Relaxed surfaces of Al2Te5 (C2/m)

Miller indices refer to the conventional cell with roughly a = 14.1 Å, b = 4.2 Å, c = 10.3 Å, beta = 127.4°. A slab's termination, or an adsorbate's site, needn't be the most stable one. Unless it was free, the lattice is the bulk crystal's, which may come from another functional.

A (20-1) slab (4 Al and 10 Te atoms), relaxed in r2SCAN+rVV10:
14
Lattice="4.1846 0 0 2.0923 7.948 0 0 0 25.1725" pbc="T T F"
Te 4.181 1.529 7.143
Te 2.091 5.411 7.534
Al 4.183 3.868 8.187
Te 2.091 0.787 9.197
Al 2.091 5.658 10.188
Te 4.182 4.11 10.845
Te 4.185 0.044 11.253
Te 2.092 2.395 13.92
Te 4.187 6.278 14.327
Al 2.094 4.73 14.984
Te 4.186 1.653 15.976
Al 4.186 6.519 16.985
Te 2.093 4.977 17.639
Te 2.096 0.911 18.029

A (20-1) slab (6 Al and 15 Te atoms), relaxed in r2SCAN+rVV10 with the first 7 atoms held:
21
Lattice="4.1846 0 0 2.0923 7.948 0 0 0 31.9153" pbc="T T F"
Te 2.092 2.336 13.873
Te 4.185 6.282 14.288
Al 2.092 4.697 14.945
Te 4.185 1.626 15.958
Al 4.185 6.504 16.97
Te 2.092 4.919 17.627
Te 2.092 0.917 18.043
Te 4.181 1.529 7.143
Te 2.091 5.411 7.534
Al 4.183 3.868 8.187
Te 2.091 0.787 9.197
Al 2.091 5.658 10.188
Te 4.182 4.11 10.845
Te 4.185 0.044 11.253
Te 4.184 3.209 20.663
Te 2.095 7.091 21.07
Al 4.186 5.543 21.727
Te 2.094 2.466 22.718
Al 2.094 7.333 23.728
Te 4.185 5.79 24.381
Te 4.188 1.724 24.772
